Relaxed structures from a DFT study of these cases:
- dichlorobis(cyclopentadienyl)hafnium adsorbed on a full inhibitor layer of aniline (bound by aniline → C6H6N* + ½ H2; 5.4 per nm²) on bare Cu(111)
- the reaction [C6H6N]* + HfCp2Cl2 → Cl* + [C6H6N]Hf(C5H5)2Cl (HfCp2Cl2 = dichlorobis(cyclopentadienyl)hafnium) at a full inhibitor layer of aniline (bound by aniline → C6H6N* + ½ H2; 5.4 per nm²) on bare Cu(111)
- dichlorobis(cyclopentadienyl)hafnium adsorbed on a full inhibitor layer of aniline (bound by aniline → C6H6N* + ½ H2; 5.4 per nm²), less one molecule per cell, on bare Cu(111)
- the reaction [C6H6N]* + HfCp2Cl2 → Cl* + [C6H6N]Hf(C5H5)2Cl (HfCp2Cl2 = dichlorobis(cyclopentadienyl)hafnium) at a full inhibitor layer of aniline (bound by aniline → C6H6N* + ½ H2; 5.4 per nm²), less one molecule per cell, on bare Cu(111)
- the reaction HfCp2Cl2 → Hf(C5H5)2Cl* + Cl* (HfCp2Cl2 = dichlorobis(cyclopentadienyl)hafnium) at a full inhibitor layer of aniline (bound by aniline → C6H6N* + ½ H2; 5.4 per nm²), less one molecule per cell, on bare Cu(111)

They can include metastable forms and reference structures, such as a clean host or a free molecule. Learned potentials proposed many of the starting structures, and made any amorphous part.

A slab (C52Cl2Cu108H52HfN7), relaxed in r2SCAN+rVV10 with the first 54 atoms held:
222
Lattice="13.0813 0 0 -6.5407 11.3288 0 0 0 30" pbc="T T F"
Cu 2.907 0 6
Cu 7.267 0 6
Cu 11.628 0 6
Cu 0.727 1.259 6
Cu 5.087 1.259 6
Cu 9.448 1.259 6
Cu -1.454 2.518 6
Cu 2.907 2.518 6
Cu 7.267 2.518 6
Cu 0.727 3.776 6
Cu 5.087 3.776 6
Cu 9.448 3.776 6
Cu -1.454 5.035 6
Cu 2.907 5.035 6
Cu 7.267 5.035 6
Cu -3.634 6.294 6
Cu 0.727 6.294 6
Cu 5.087 6.294 6
Cu -1.454 7.553 6
Cu 2.907 7.553 6
Cu 7.267 7.553 6
Cu -3.634 8.811 6
Cu 0.727 8.811 6
Cu 5.087 8.811 6
Cu -5.814 10.07 6
Cu -1.453 10.07 6
Cu 2.907 10.07 6
Cu 1.454 0 8.056
Cu 5.814 0 8.056
Cu 10.174 0 8.056
Cu -0.727 1.259 8.056
Cu 3.634 1.259 8.056
Cu 7.994 1.259 8.056
Cu 1.454 2.518 8.056
Cu 5.814 2.518 8.056
Cu 10.174 2.518 8.056
Cu -0.727 3.776 8.056
Cu 3.634 3.776 8.056
Cu 7.994 3.776 8.056
Cu -2.907 5.035 8.056
Cu 1.454 5.035 8.056
Cu 5.814 5.035 8.056
Cu -0.727 6.294 8.056
Cu 3.634 6.294 8.056
Cu 7.994 6.294 8.056
Cu -2.907 7.553 8.056
Cu 1.454 7.553 8.056
Cu 5.814 7.553 8.056
Cu -5.087 8.811 8.056
Cu -0.727 8.811 8.056
Cu 3.634 8.811 8.056
Cu -2.907 10.07 8.056
Cu 1.454 10.07 8.056
Cu 5.814 10.07 8.056
Cu 8.715 2.52 10.045
Cu 8.684 0.003 10.065
Cu 6.542 1.218 10.105
Cu 10.898 1.241 10.054
Cu 2.178 1.277 10.14
Cu 0.006 2.489 10.111
Cu 4.343 2.501 10.086
Cu 6.492 3.746 10.1
Cu -2.155 3.782 10.085
Cu 2.175 3.786 10.116
Cu 4.321 5.002 10.14
Cu 8.733 5.024 10.085
Cu -0.023 5.051 10.131
Cu 2.18 6.315 10.131
Cu 6.544 6.278 10.082
Cu 0.016 7.535 10.143
Cu 4.36 7.543 10.082
Cu 8.723 7.542 10.15
Cu -2.188 8.776 10.073
Cu 2.17 8.798 10.087
Cu -0.035 10.047 10.137
Cu 4.389 10.048 10.081
Cu -4.355 10.055 10.11
Cu -6.526 11.327 10.109
Cu -2.224 11.302 10.124
Cu -2.211 6.246 10.151
Cu 6.537 8.745 10.165
Cu 7.257 4.945 12.039
Cu -1.442 7.488 12.048
Cu 2.914 10.163 11.987
Cu 11.614 0.027 12.112
Cu 5.103 1.218 12.06
Cu 9.439 1.258 12.069
Cu -1.444 2.5 12.069
Cu 7.301 2.462 12.087
Cu 0.696 3.74 12.064
Cu 9.467 3.739 12.055
Cu 5.107 6.245 12.055
Cu 3.022 7.656 12.149
Cu -1.552 10.029 12.146
Cu 7.251 10.023 12.071
Cu 2.826 0.074 12.194
Cu 2.972 2.605 12.173
Cu 5.125 3.737 12.247
Cu 2.827 5.146 12.193
Cu 9.411 6.224 12.213
Cu 0.688 6.288 12.225
Cu -3.625 8.785 12.16
Cu 0.782 8.802 12.196
Cu 5.142 8.825 12.238
Cu 0.685 1.25 12.294
Cu 7.255 7.444 12.291
Cu 0.702 11.316 12.254
N 3.98 3.295 13.843
N 1.821 5.936 13.832
N 3.904 8.545 13.793
N -2.614 9.347 13.809
N 0.583 10.083 13.798
N 1.845 0.743 13.871
Cu 10.2 2.47 13.93
H 7.219 4.226 13.92
N 8.338 6.725 13.876
H -1.693 6.756 13.888
H 3.428 9.423 14.009
H -0.341 9.694 13.991
H 3.519 4.162 14.118
H 2.25 6.834 14.057
H 7.154 9.648 14.081
H 5.226 0.886 14.181
H 2.302 1.602 14.172
H -4.34 7.586 14.241
H -3.039 10.201 14.167
H 0.62 3.54 14.283
H 5.108 6.162 14.319
H 8.527 0.878 14.674
C 7.593 4.597 14.881
C -1.748 7.28 14.854
C -2.248 8.587 14.935
C 1.526 0.037 15.041
C 4.359 2.675 15.043
C 8.148 5.878 14.979
C 4.328 8.049 15.037
C -5.627 10.11 15.029
C 4.984 1.425 15.102
C 1.527 5.341 15.068
C 1.156 10.266 15.074
C 0.933 4.084 15.18
C 4.917 6.792 15.192
C 8.37 0.11 15.43
H 0.41 8.388 15.799
H 7.043 2.777 15.856
Cl 10.753 2.974 15.881
H -1.079 5.536 15.894
C 7.465 3.766 15.98
C -1.409 6.562 15.991
H 6.782 8.421 16.142
C 0.916 9.307 16.068
H 3.737 9.833 16.069
H 3.594 4.283 16.244
H 2.313 7.001 16.196
C 4.135 8.833 16.183
C -2.414 9.133 16.217
C 7.222 9.406 16.198
C 1.878 0.567 16.293
C 5.316 0.851 16.322
H 2.374 1.527 16.339
C 4.085 3.32 16.26
C 1.851 6.024 16.255
C 8.533 6.303 16.259
H -2.841 10.123 16.312
H -0.745 11.213 16.344
C 0.69 3.524 16.425
H -4.136 7.295 16.381
H 0.216 2.556 16.477
C 5.256 6.329 16.455
H 5.714 5.357 16.553
C 8.735 0.342 16.75
H 9.231 1.276 16.991
C 7.864 4.203 17.237
C -1.536 7.139 17.25
C 8.393 5.481 17.365
C -2.05 8.426 17.352
C 4.451 8.356 17.443
C 1.28 9.539 17.382
C -5.523 9.952 17.433
C 5.037 1.503 17.518
C 4.423 2.749 17.475
C 1.602 5.462 17.495
C -4.928 11.207 17.467
C 1.025 4.2 17.593
C 5.01 7.092 17.59
C 1.909 10.73 17.732
H 11.698 1.144 17.956
H 7.746 3.555 18.095
H -1.261 6.571 18.131
H 1.077 8.779 18.129
H 8.707 5.858 18.334
H -2.187 8.892 18.323
H 4.277 8.987 18.308
H 7.365 9.393 18.342
H 1.907 0.329 18.409
H 4.192 3.287 18.388
H 10.506 3.484 18.424
H 1.873 6.017 18.386
H 5.283 1.03 18.462
H 0.834 3.747 18.559
H 5.275 6.709 18.569
H 2.198 10.903 18.765
C 11.769 1.71 18.875
C 11.136 2.955 19.125
H 7.446 1.744 19.233
C -0.564 1.36 20.025
H 0.008 0.455 20.151
C 7.83 1.835 20.24
H 8.53 3.947 20.341
C -1.586 3.372 20.427
Hf 10.171 1.32 20.698
C 8.384 2.997 20.833
H -1.912 4.281 20.911
C -0.749 2.379 21.003
H 0.934 11.129 21.089
C 7.812 0.815 21.233
Cl 4.065 10.362 21.194
H -0.288 2.419 21.979
C 8.75 2.683 22.168
C 8.377 1.337 22.414
H 9.197 3.359 22.881
H 8.542 0.79 23.33

A slab (C52Cl2Cu108H52HfN7), relaxed in r2SCAN+rVV10 with the first 54 atoms held:
222
Lattice="13.0813 0 0 -6.5407 11.3288 0 0 0 30" pbc="T T F"
Cu 2.907 0 6
Cu 7.267 0 6
Cu 11.628 0 6
Cu 0.727 1.259 6
Cu 5.087 1.259 6
Cu 9.448 1.259 6
Cu -1.454 2.518 6
Cu 2.907 2.518 6
Cu 7.267 2.518 6
Cu 0.727 3.776 6
Cu 5.087 3.776 6
Cu 9.448 3.776 6
Cu -1.454 5.035 6
Cu 2.907 5.035 6
Cu 7.267 5.035 6
Cu -3.634 6.294 6
Cu 0.727 6.294 6
Cu 5.087 6.294 6
Cu -1.454 7.553 6
Cu 2.907 7.553 6
Cu 7.267 7.553 6
Cu -3.634 8.811 6
Cu 0.727 8.811 6
Cu 5.087 8.811 6
Cu -5.814 10.07 6
Cu -1.453 10.07 6
Cu 2.907 10.07 6
Cu 1.454 0 8.056
Cu 5.814 0 8.056
Cu 10.174 0 8.056
Cu -0.727 1.259 8.056
Cu 3.634 1.259 8.056
Cu 7.994 1.259 8.056
Cu 1.454 2.518 8.056
Cu 5.814 2.518 8.056
Cu 10.174 2.518 8.056
Cu -0.727 3.776 8.056
Cu 3.634 3.776 8.056
Cu 7.994 3.776 8.056
Cu -2.907 5.035 8.056
Cu 1.454 5.035 8.056
Cu 5.814 5.035 8.056
Cu -0.727 6.294 8.056
Cu 3.634 6.294 8.056
Cu 7.994 6.294 8.056
Cu -2.907 7.553 8.056
Cu 1.454 7.553 8.056
Cu 5.814 7.553 8.056
Cu -5.087 8.811 8.056
Cu -0.727 8.811 8.056
Cu 3.634 8.811 8.056
Cu -2.907 10.07 8.056
Cu 1.454 10.07 8.056
Cu 5.814 10.07 8.056
Cu 8.711 2.514 10.038
Cu 8.685 0.008 10.075
Cu 6.535 1.215 10.1
Cu 2.172 1.273 10.138
Cu 10.89 1.268 10.112
Cu 4.34 2.496 10.081
Cu 6.484 3.746 10.095
Cu -2.119 3.766 10.071
Cu 2.168 3.779 10.108
Cu 4.317 5 10.128
Cu -0.012 5.054 10.129
Cu 8.721 5.051 10.056
Cu 2.184 6.317 10.125
Cu 6.552 6.269 10.093
Cu 0.019 7.538 10.14
Cu 4.361 7.54 10.081
Cu -4.356 7.556 10.144
Cu -2.185 8.777 10.074
Cu 2.175 8.804 10.089
Cu 4.386 10.043 10.073
Cu -4.354 10.054 10.111
Cu -0.031 10.051 10.142
Cu -6.526 11.32 10.093
Cu -2.227 11.293 10.126
Cu -0.017 2.475 10.159
Cu -2.206 6.237 10.157
Cu 6.532 8.742 10.163
Cu 9.501 3.798 11.917
Cu 5.091 1.208 12.048
Cu 5.115 6.23 12.043
Cu -1.432 7.493 12.043
Cu 2.925 10.181 11.99
Cu 11.622 0.001 12.076
Cu 9.407 1.304 12.113
Cu 7.271 2.454 12.092
Cu 0.702 3.746 12.062
Cu 7.282 4.901 12.073
Cu 3.031 7.656 12.148
Cu 7.25 10.014 12.065
Cu 2.819 0.066 12.199
Cu 11.605 2.512 12.229
Cu 2.95 2.589 12.164
Cu 5.092 3.727 12.222
Cu 2.832 5.143 12.176
Cu 0.705 6.3 12.219
Cu 9.407 6.268 12.198
Cu -3.613 8.797 12.166
Cu 0.798 8.811 12.19
Cu 5.144 8.81 12.249
Cu -1.531 10.023 12.162
Cu 0.681 1.231 12.28
Cu 7.255 7.437 12.275
Cu 0.693 11.307 12.269
N 3.938 3.29 13.834
N 1.839 5.933 13.83
N 3.938 8.472 13.827
N -2.598 9.365 13.826
N 0.644 10.08 13.848
N 1.808 0.721 13.886
H -1.595 6.805 13.918
N 8.275 6.817 13.91
Cu 8.721 3.145 13.996
H 6.631 4.629 13.993
H 5.186 0.883 14.131
H 3.474 4.154 14.113
H 2.287 6.818 14.065
H 3.474 9.352 14.05
H -0.24 9.631 14.086
H 7.2 9.59 14.084
H 2.248 1.588 14.186
H 0.609 3.562 14.204
H -3.025 10.221 14.177
H 5.074 6.064 14.324
H -4.374 7.647 14.311
H 8.927 0.72 14.371
Cl 10.934 2.931 14.455
C 7.445 4.655 14.728
C 8.149 5.881 14.913
C -1.685 7.326 14.882
C 4.311 2.654 15.024
C 1.508 5.334 15.049
C -2.228 8.618 14.953
C -5.607 10.058 15.036
C 1.501 0.008 15.053
C 4.946 1.408 15.06
C 0.883 4.088 15.123
C 4.363 7.956 15.06
C 1.282 10.338 15.063
C 8.679 0.104 15.235
C 4.93 6.689 15.207
H 6.846 2.768 15.606
C 7.471 3.647 15.721
H -0.959 5.615 15.933
C -1.327 6.628 16.026
H 6.865 8.338 16.14
H 0.376 8.666 16.073
H 3.815 9.737 16.111
C 8.714 6.097 16.179
H 2.283 6.965 16.229
C 4.194 8.732 16.217
C -2.429 9.156 16.236
C 7.268 9.34 16.202
C 0.997 9.546 16.191
C 1.817 0.55 16.311
C 5.308 0.826 16.266
C 4.04 3.276 16.255
C 0.564 3.519 16.346
H 3.537 4.234 16.259
C 1.81 5.99 16.256
H -2.893 10.13 16.326
H -0.736 11.198 16.265
H 2.275 1.528 16.362
H 0.055 2.564 16.363
H -3.926 7.061 16.393
C 9.168 0.445 16.487
C 5.291 6.218 16.464
H 9.821 1.304 16.57
H 5.734 5.238 16.558
C 8.148 3.863 16.92
C 8.727 5.106 17.148
C -1.477 7.204 17.284
C -2.047 8.468 17.378
C -5.508 9.896 17.441
C 1.472 9.895 17.444
C 5.036 1.455 17.475
C 4.401 2.692 17.458
C 0.894 4.162 17.535
C 1.517 5.404 17.476
C 4.516 8.246 17.471
C -4.967 11.175 17.481
C 5.07 6.978 17.606
C 2.282 11.017 17.6
H 8.17 3.079 17.666
H 10.549 3.066 17.733
H 11.882 0.739 18.04
H 9.218 5.323 18.092
H -1.175 6.654 18.168
H -2.211 8.931 18.345
H 4.357 8.875 18.34
H 1.231 9.268 18.296
H 7.402 9.327 18.348
H 1.838 0.307 18.428
H 5.292 0.967 18.409
H 4.169 3.211 18.382
H 1.779 5.933 18.387
H 0.666 3.699 18.488
C 11.091 2.751 18.612
H 5.342 6.588 18.58
H 2.691 11.253 18.583
C 11.824 1.544 18.761
H 7.182 1.888 19.214
C -1.797 3.52 19.786
C -0.629 1.561 20.022
H 8.373 4.169 19.972
H -2.201 4.503 19.97
C 7.662 2.07 20.164
H -0.036 0.762 20.437
Hf 10.026 1.548 20.481
C 8.279 3.279 20.575
C -0.983 2.773 20.684
Cl 3.868 10.61 21.128
H 7.372 0.145 21.261
C 7.728 1.164 21.26
H -0.623 3.104 21.646
C 8.757 3.108 21.899
C 8.401 1.803 22.324
H 9.277 3.848 22.489
H 8.638 1.36 23.279

A slab (C42Cu108H42N7), relaxed in r2SCAN+rVV10 with the first 54 atoms held:
199
Lattice="13.0813 0 0 -6.5407 11.3288 0 0 0 27.5" pbc="T T F"
Cu 2.907 0 6
Cu 7.267 0 6
Cu 11.628 0 6
Cu 0.727 1.259 6
Cu 5.087 1.259 6
Cu 9.448 1.259 6
Cu -1.454 2.518 6
Cu 2.907 2.518 6
Cu 7.267 2.518 6
Cu 0.727 3.776 6
Cu 5.087 3.776 6
Cu 9.448 3.776 6
Cu -1.454 5.035 6
Cu 2.907 5.035 6
Cu 7.267 5.035 6
Cu -3.634 6.294 6
Cu 0.727 6.294 6
Cu 5.087 6.294 6
Cu -1.454 7.553 6
Cu 2.907 7.553 6
Cu 7.267 7.553 6
Cu -3.634 8.811 6
Cu 0.727 8.811 6
Cu 5.087 8.811 6
Cu -5.814 10.07 6
Cu -1.453 10.07 6
Cu 2.907 10.07 6
Cu 1.454 0 8.055
Cu 5.814 0 8.055
Cu 10.174 0 8.055
Cu -0.727 1.259 8.055
Cu 3.634 1.259 8.055
Cu 7.994 1.259 8.055
Cu 1.454 2.518 8.055
Cu 5.814 2.518 8.055
Cu 10.174 2.518 8.055
Cu -0.727 3.776 8.055
Cu 3.634 3.776 8.055
Cu 7.994 3.776 8.055
Cu -2.907 5.035 8.055
Cu 1.454 5.035 8.055
Cu 5.814 5.035 8.055
Cu -0.727 6.294 8.055
Cu 3.634 6.294 8.055
Cu 7.994 6.294 8.055
Cu -2.907 7.553 8.055
Cu 1.454 7.553 8.055
Cu 5.814 7.553 8.055
Cu -5.087 8.811 8.055
Cu -0.727 8.811 8.055
Cu 3.634 8.811 8.055
Cu -2.907 10.07 8.055
Cu 1.454 10.07 8.055
Cu 5.814 10.07 8.055
Cu 8.721 2.52 10.039
Cu 8.69 0.022 10.09
Cu 6.537 1.213 10.093
Cu 10.881 1.244 10.087
Cu 2.17 1.272 10.133
Cu -0.01 2.477 10.116
Cu 4.34 2.496 10.079
Cu 6.488 3.747 10.089
Cu -2.128 3.777 10.068
Cu 2.166 3.78 10.104
Cu 4.316 5 10.13
Cu 8.734 5.038 10.07
Cu -0.014 5.06 10.119
Cu 2.183 6.317 10.122
Cu 6.551 6.27 10.09
Cu 0.021 7.549 10.141
Cu 4.358 7.538 10.087
Cu -2.186 8.781 10.077
Cu 2.176 8.807 10.097
Cu 4.386 10.038 10.086
Cu -4.36 10.052 10.111
Cu -6.53 11.317 10.096
Cu -2.23 11.293 10.124
Cu -2.204 6.245 10.162
Cu -4.355 7.551 10.154
Cu 6.53 8.736 10.169
Cu -0.03 10.055 10.151
Cu 5.095 1.208 12.044
Cu 0.68 3.732 12.039
Cu 9.536 3.79 11.98
Cu 7.283 4.909 12.049
Cu 5.109 6.225 12.047
Cu -1.433 7.507 12.049
Cu 2.931 10.182 12.004
Cu 11.614 0.006 12.096
Cu 7.274 2.451 12.052
Cu 11.602 2.491 12.118
Cu 7.235 10.007 12.067
Cu 2.805 0.073 12.188
Cu 9.446 1.33 12.176
Cu 2.951 2.585 12.152
Cu 5.096 3.729 12.228
Cu 2.811 5.126 12.173
Cu 0.71 6.326 12.202
Cu 9.424 6.263 12.214
Cu 3.014 7.636 12.159
Cu -3.613 8.804 12.173
Cu 0.8 8.828 12.21
Cu -1.523 10.033 12.166
Cu 0.661 1.236 12.269
Cu 7.262 7.425 12.291
Cu 5.132 8.799 12.269
Cu 0.716 11.325 12.282
N 3.916 3.283 13.822
N 1.744 5.867 13.839
N 3.922 8.39 13.838
N -2.612 9.463 13.816
N 1.793 0.732 13.864
H 0.042 3.755 13.915
N 8.307 6.781 13.921
N 0.713 10.11 13.866
Cu 8.679 2.949 13.959
H 6.751 4.527 14.014
H -1.538 6.952 14.002
H 7.33 9.538 14.048
H 5.273 0.927 14.127
H 3.437 4.138 14.101
H 3.447 9.258 14.084
H -0.188 9.701 14.113
H -3.057 10.324 14.131
H 2.211 1.607 14.171
H 2.257 6.687 14.158
H 5.11 5.985 14.269
H -4.357 7.618 14.324
H 9.148 0.638 14.386
C 7.555 4.591 14.756
C 0.411 4.105 14.891
C 8.223 5.834 14.925
C 1.421 0.038 15.025
C 4.293 2.646 15.013
C 1.26 5.215 14.973
C -1.682 7.484 14.953
C -2.258 8.761 14.975
C -5.615 10.059 15.002
C 4.989 1.434 15.052
C 4.327 7.831 15.061
C 1.362 10.353 15.085
C 4.929 6.575 15.171
C 8.825 0.066 15.258
H 6.988 2.701 15.655
C 7.627 3.577 15.74
H -0.717 2.608 15.911
C -0.058 3.462 16.025
H -0.98 5.814 16.072
C -1.353 6.824 16.126
H 6.842 8.342 16.108
H 0.35 8.753 16.109
C 3.961 3.237 16.242
H 3.403 4.163 16.241
C 8.791 6.064 16.187
C 4.117 8.555 16.244
C -2.508 9.331 16.236
C 7.191 9.365 16.169
C 1.015 9.602 16.222
H 3.713 9.553 16.174
C 1.589 0.64 16.283
C 5.364 0.868 16.263
H 1.979 1.648 16.338
C 1.606 5.673 16.258
H -2.994 10.297 16.288
H -0.627 11.27 16.266
C 5.298 6.073 16.413
H 2.246 6.546 16.357
H -3.9 7.048 16.406
C 9.298 0.407 16.519
H 5.772 5.105 16.477
H 9.995 1.233 16.615
C 8.346 3.796 16.918
C 8.878 5.061 17.142
C 0.313 3.909 17.291
C 4.334 2.669 17.448
C 1.144 5.022 17.392
C -1.545 7.43 17.363
C -2.14 8.686 17.406
C -5.72 9.975 17.408
C 5.047 1.477 17.472
C 4.45 8.036 17.482
C 1.47 9.96 17.48
C -5.254 11.284 17.451
C 5.046 6.785 17.58
C 2.329 11.044 17.647
H 8.401 3.018 17.667
H 9.371 5.283 18.082
H -0.049 3.401 18.178
H -1.269 6.907 18.271
H 1.151 9.377 18.338
H 7.139 9.429 18.317
H 1.438 0.453 18.403
H 5.35 1.02 18.406
H 4.058 3.169 18.372
H 1.439 5.396 18.367
H 4.265 8.634 18.368
H -2.338 9.171 18.355
H 5.33 6.372 18.54
H 2.682 11.326 18.632

A slab (C52Cl2Cu108H52HfN7, net moment 0.9 μB), relaxed in r2SCAN+rVV10 with the first 54 atoms held:
222
Lattice="13.0813 0 0 -6.5407 11.3288 0 0 0 30" pbc="T T F"
Cu 2.907 0 6
Cu 7.267 0 6
Cu 11.628 0 6
Cu 0.727 1.259 6
Cu 5.087 1.259 6
Cu 9.448 1.259 6
Cu -1.454 2.518 6
Cu 2.907 2.518 6
Cu 7.267 2.518 6
Cu 0.727 3.776 6
Cu 5.087 3.776 6
Cu 9.448 3.776 6
Cu -1.454 5.035 6
Cu 2.907 5.035 6
Cu 7.267 5.035 6
Cu -3.634 6.294 6
Cu 0.727 6.294 6
Cu 5.087 6.294 6
Cu -1.454 7.553 6
Cu 2.907 7.553 6
Cu 7.267 7.553 6
Cu -3.634 8.811 6
Cu 0.727 8.811 6
Cu 5.087 8.811 6
Cu -5.814 10.07 6
Cu -1.453 10.07 6
Cu 2.907 10.07 6
Cu 1.454 0 8.056
Cu 5.814 0 8.056
Cu 10.174 0 8.056
Cu -0.727 1.259 8.056
Cu 3.634 1.259 8.056
Cu 7.994 1.259 8.056
Cu 1.454 2.518 8.056
Cu 5.814 2.518 8.056
Cu 10.174 2.518 8.056
Cu -0.727 3.776 8.056
Cu 3.634 3.776 8.056
Cu 7.994 3.776 8.056
Cu -2.907 5.035 8.056
Cu 1.454 5.035 8.056
Cu 5.814 5.035 8.056
Cu -0.727 6.294 8.056
Cu 3.634 6.294 8.056
Cu 7.994 6.294 8.056
Cu -2.907 7.553 8.056
Cu 1.454 7.553 8.056
Cu 5.814 7.553 8.056
Cu -5.087 8.811 8.056
Cu -0.727 8.811 8.056
Cu 3.634 8.811 8.056
Cu -2.907 10.07 8.056
Cu 1.454 10.07 8.056
Cu 5.814 10.07 8.056
Cu 8.712 2.513 10.04
Cu 8.687 0.009 10.075
Cu 6.535 1.218 10.1
Cu 2.172 1.273 10.137
Cu 10.891 1.268 10.112
Cu 4.34 2.497 10.081
Cu 6.485 3.747 10.096
Cu -2.12 3.766 10.073
Cu 2.168 3.78 10.108
Cu 4.317 5.001 10.129
Cu 8.721 5.05 10.057
Cu -0.012 5.053 10.128
Cu 2.184 6.317 10.125
Cu 6.551 6.268 10.093
Cu 0.019 7.538 10.139
Cu 4.362 7.54 10.081
Cu -4.356 7.554 10.143
Cu -2.185 8.776 10.073
Cu 2.175 8.803 10.089
Cu 4.386 10.043 10.073
Cu -4.354 10.053 10.11
Cu -0.03 10.051 10.138
Cu -6.525 11.32 10.094
Cu -2.226 11.295 10.124
Cu -0.017 2.476 10.159
Cu -2.206 6.236 10.157
Cu 6.532 8.742 10.163
Cu 9.499 3.796 11.923
Cu 5.092 1.21 12.049
Cu 5.114 6.23 12.045
Cu -1.433 7.492 12.043
Cu 2.926 10.181 11.992
Cu 11.624 0.001 12.076
Cu 9.41 1.303 12.119
Cu 7.275 2.457 12.095
Cu 0.703 3.745 12.064
Cu 7.282 4.902 12.076
Cu 3.032 7.657 12.149
Cu 7.251 10.014 12.066
Cu 2.822 0.065 12.196
Cu 11.606 2.511 12.228
Cu 2.951 2.588 12.162
Cu 5.093 3.728 12.221
Cu 2.834 5.143 12.176
Cu 0.703 6.298 12.216
Cu 9.405 6.266 12.199
Cu -3.615 8.794 12.163
Cu 0.797 8.808 12.189
Cu 5.145 8.813 12.249
Cu -1.536 10.024 12.154
Cu 0.683 1.231 12.279
Cu 7.254 7.437 12.276
Cu 0.695 11.314 12.258
N 3.941 3.282 13.829
N 1.839 5.933 13.821
N 3.936 8.485 13.821
N -2.599 9.358 13.818
N 0.635 10.074 13.813
N 1.817 0.718 13.877
H -1.625 6.784 13.899
N 8.272 6.811 13.908
Cu 8.729 3.146 14.009
H 6.631 4.616 14.001
H 3.467 9.362 14.046
H -0.269 9.665 14.047
H 5.187 0.871 14.133
H 3.476 4.144 14.109
H 2.286 6.818 14.058
H 7.208 9.586 14.079
H 2.258 1.584 14.178
H 0.601 3.562 14.198
H -3.026 10.212 14.173
H 5.079 6.08 14.322
H -4.381 7.643 14.308
H 8.859 0.744 14.431
Cl 10.933 2.869 14.454
C 7.447 4.648 14.734
C 8.146 5.877 14.915
C -1.698 7.307 14.864
C -2.227 8.604 14.942
C 1.511 0.005 15.045
C 4.321 2.649 15.02
C 1.512 5.33 15.041
C -5.597 10.055 15.03
C 1.264 10.306 15.047
C 4.957 1.404 15.06
C 0.883 4.086 15.116
C 4.364 7.973 15.057
C 4.934 6.706 15.204
C 8.62 0.092 15.27
H 6.851 2.764 15.623
C 7.471 3.646 15.735
H -0.98 5.587 15.907
C -1.339 6.603 16.004
H 0.393 8.571 15.971
H 6.87 8.34 16.139
C 0.983 9.464 16.136
H 3.811 9.755 16.105
C 4.055 3.279 16.248
H 3.55 4.235 16.248
C 1.821 5.985 16.246
C 8.706 6.101 16.181
H 2.298 6.958 16.217
C 4.194 8.751 16.211
C -2.412 9.144 16.226
C 7.277 9.34 16.198
C 1.83 0.549 16.301
C 5.331 0.832 16.268
C 0.569 3.517 16.341
H -2.864 10.123 16.321
H -0.708 11.205 16.272
H 2.288 1.528 16.351
H 0.056 2.565 16.363
H -3.936 7.067 16.389
C 9.065 0.405 16.547
C 5.294 6.237 16.461
H 5.737 5.257 16.558
H 9.683 1.285 16.683
C 8.139 3.873 16.937
C 8.715 5.119 17.158
C -1.475 7.179 17.264
C -2.029 8.449 17.363
C 1.416 9.787 17.41
C -5.498 9.898 17.435
C 5.069 1.472 17.474
C 4.427 2.705 17.452
C 0.906 4.16 17.528
C 1.531 5.401 17.468
C 4.517 8.267 17.466
C -4.955 11.177 17.473
C 5.071 6.999 17.602
C 2.175 10.934 17.629
H 8.152 3.099 17.694
H 10.526 3.086 17.841
H 9.196 5.342 18.105
H -1.173 6.623 18.144
H 11.935 0.817 18.162
H 1.17 9.127 18.235
H -2.179 8.913 18.333
H 4.357 8.897 18.334
H 7.405 9.336 18.344
H 1.85 0.31 18.419
H 5.348 1.001 18.41
H 4.203 3.231 18.375
H 1.796 5.927 18.379
H 0.679 3.699 18.481
H 5.342 6.61 18.577
H 2.524 11.175 18.628
C 11.123 2.824 18.701
C 11.897 1.647 18.854
H 7.337 1.823 19.342
C -1.733 3.64 19.838
H -2.163 4.615 20.013
C -0.499 1.727 20.082
H 8.401 4.181 20.064
C 7.79 2.052 20.295
H 0.132 0.958 20.5
Hf 10.174 1.65 20.659
C -0.851 2.952 20.715
C 8.337 3.302 20.687
Cl 4.023 10.659 21.093
H 7.569 0.147 21.436
C 7.874 1.182 21.416
H -0.46 3.324 21.65
C 8.791 3.19 22.024
C 8.493 1.88 22.475
H 9.266 3.967 22.603
H 8.73 1.475 23.448
